Relaxed crystal structures

Ca3Zn8Al3 (Immm), relaxed in r2SCAN:
{"group": "Immm", "cell": {"a": 4.275, "b": 9.429, "c": 12.849}, "sites": [["Ca", "2a", 0, 0, 0], ["Ca", "4i", 0, 0, 0.3002], ["Zn", "8l", 0, 0.2787, 0.1337], ["Zn", "8l", 0, 0.3616, 0.3337], ["Al", "2d", 0.5, 0, 0.5], ["Al", "4h", 0, 0.2048, 0.5]]}
